Relaxed structures: Ti2Mo2Ru

Films of Ti2Mo2Ru with (110) faces were cut to different thicknesses. Each has the bulk's composition, and bare surfaces. Indices refer to the conventional cell of the ordered crystal (I4/mmm). The in-plane lattice was held at the bulk's, and all atoms relaxed.

The (110) surface of Ti2Mo2Ru (I4/mmm), 4.4 Å film, relaxed in r2SCAN:
10
Lattice="4.3972 0 0 -2.1986 7.8444 0 0 0 15.182" pbc="T T F"
Ru 2.199 0 6.624
Ti 0 1.481 6.57
Mo 2.199 3.24 6.57
Mo 0 4.604 6.57
Ti 2.199 6.363 6.57
Ru 0 0 8.558
Ti 2.199 1.481 8.612
Mo 0 3.24 8.612
Mo 2.199 4.604 8.612
Ti 0 6.363 8.612

The (110) surface of Ti2Mo2Ru (I4/mmm), 4.4 Å film, relaxed in PBEsol:
10
Lattice="4.3664 0 0 -2.1832 7.7797 0 0 0 15.182" pbc="T T F"
Ru 2.183 0 6.631
Ti 0 1.479 6.569
Mo 2.183 3.206 6.574
Mo 0 4.574 6.574
Ti 2.183 6.301 6.569
Ru 0 0 8.551
Ti 2.183 1.479 8.613
Mo 0 3.206 8.608
Mo 2.183 4.574 8.608
Ti 0 6.301 8.613

The (110) surface of Ti2Mo2Ru (I4/mmm), 4.4 Å film, relaxed in r2SCAN+D3(BJ)-ATM:
10
Lattice="4.3866 0 0 -2.1933 7.8256 0 0 0 15.182" pbc="T T F"
Ru 2.193 0 6.622
Ti 0 1.479 6.567
Mo 2.193 3.23 6.568
Mo 0 4.596 6.568
Ti 2.193 6.347 6.567
Ru 0 0 8.56
Ti 2.193 1.479 8.615
Mo 0 3.23 8.614
Mo 2.193 4.596 8.614
Ti 0 6.347 8.615

The (110) surface of Ti2Mo2Ru (I4/mmm), 6.5 Å film, relaxed in r2SCAN:
15
Lattice="4.3972 0 0 -2.1986 7.8444 0 0 0 17.364" pbc="T T F"
Ti 0 1.469 6.521
Mo 2.199 3.236 6.529
Mo 0 4.608 6.529
Ti 2.199 6.376 6.521
Ru 2.199 0 6.641
Ru 0 0 8.682
Ti 2.199 1.518 8.682
Mo 0 3.183 8.682
Mo 2.199 4.661 8.682
Ti 0 6.326 8.682
Ru 2.199 0 10.723
Ti 0 1.469 10.843
Mo 2.199 3.236 10.835
Mo 0 4.608 10.835
Ti 2.199 6.376 10.843

The (110) surface of Ti2Mo2Ru (I4/mmm), 6.5 Å film, relaxed in PBEsol:
15
Lattice="4.3664 0 0 -2.1832 7.7797 0 0 0 17.364" pbc="T T F"
Ti 0 1.466 6.533
Mo 2.183 3.203 6.544
Mo 0 4.577 6.544
Ti 2.183 6.314 6.533
Ru 2.183 0 6.65
Ru 0 0 8.682
Ti 2.183 1.507 8.682
Mo 0 3.147 8.682
Mo 2.183 4.632 8.682
Ti 0 6.272 8.682
Ru 2.183 0 10.714
Ti 0 1.466 10.831
Mo 2.183 3.203 10.82
Mo 0 4.577 10.82
Ti 2.183 6.314 10.831

The (110) surface of Ti2Mo2Ru (I4/mmm), 6.5 Å film, relaxed in r2SCAN+D3(BJ)-ATM:
15
Lattice="4.3866 0 0 -2.1933 7.8256 0 0 0 17.364" pbc="T T F"
Ti 0 1.467 6.523
Mo 2.193 3.226 6.53
Mo 0 4.599 6.53
Ti 2.193 6.358 6.523
Ru 2.193 0 6.641
Ru 0 0 8.682
Ti 2.193 1.515 8.682
Mo 0 3.174 8.682
Mo 2.193 4.652 8.682
Ti 0 6.311 8.682
Ru 2.193 0 10.723
Ti 0 1.467 10.841
Mo 2.193 3.226 10.834
Mo 0 4.599 10.834
Ti 2.193 6.358 10.841

The (110) surface of Ti2Mo2Ru (I4/mmm), 8.7 Å film, relaxed in r2SCAN:
20
Lattice="4.3972 0 0 -2.1986 7.8444 0 0 0 19.5459" pbc="T T F"
Mo 2.199 3.229 6.523
Mo 0 4.616 6.523
Ru 2.199 0 6.639
Ti 0 1.498 6.556
Ti 2.199 6.346 6.556
Ru 0 0 8.691
Ti 2.199 1.521 8.666
Mo 0 3.177 8.658
Mo 2.199 4.667 8.658
Ti 0 6.323 8.666
Ru 2.199 0 10.855
Ti 0 1.521 10.88
Mo 2.199 3.177 10.888
Mo 0 4.667 10.888
Ti 2.199 6.323 10.88
Ru 0 0 12.907
Ti 2.199 1.498 12.99
Mo 0 3.229 13.023
Mo 2.199 4.616 13.023
Ti 0 6.346 12.99

The (110) surface of Ti2Mo2Ru (I4/mmm), 8.7 Å film, relaxed in PBEsol:
20
Lattice="4.3664 0 0 -2.1832 7.7797 0 0 0 19.5459" pbc="T T F"
Mo 2.183 3.194 6.546
Mo 0 4.586 6.546
Ti 0 1.492 6.572
Ti 2.183 6.287 6.572
Ru 2.183 0 6.659
Ru 0 0 8.697
Ti 2.183 1.511 8.673
Mo 0 3.145 8.667
Mo 2.183 4.635 8.667
Ti 0 6.269 8.673
Ru 2.183 0 10.849
Ti 0 1.511 10.873
Mo 2.183 3.145 10.879
Mo 0 4.635 10.879
Ti 2.183 6.269 10.873
Ru 0 0 12.887
Ti 2.183 1.492 12.974
Mo 0 3.194 13
Mo 2.183 4.586 13
Ti 0 6.287 12.974

The (110) surface of Ti2Mo2Ru (I4/mmm), 8.7 Å film, relaxed in r2SCAN+D3(BJ)-ATM:
20
Lattice="4.3866 0 0 -2.1933 7.8256 0 0 0 19.5459" pbc="T T F"
Mo 2.193 3.219 6.526
Mo 0 4.607 6.526
Ru 2.193 0 6.642
Ti 0 1.495 6.56
Ti 2.193 6.331 6.56
Ru 0 0 8.694
Ti 2.193 1.518 8.67
Mo 0 3.168 8.661
Mo 2.193 4.657 8.661
Ti 0 6.308 8.67
Ru 2.193 0 10.852
Ti 0 1.518 10.876
Mo 2.193 3.168 10.885
Mo 0 4.657 10.885
Ti 2.193 6.308 10.876
Ru 0 0 12.904
Ti 2.193 1.495 12.986
Mo 0 3.219 13.02
Mo 2.193 4.607 13.02
Ti 0 6.331 12.986
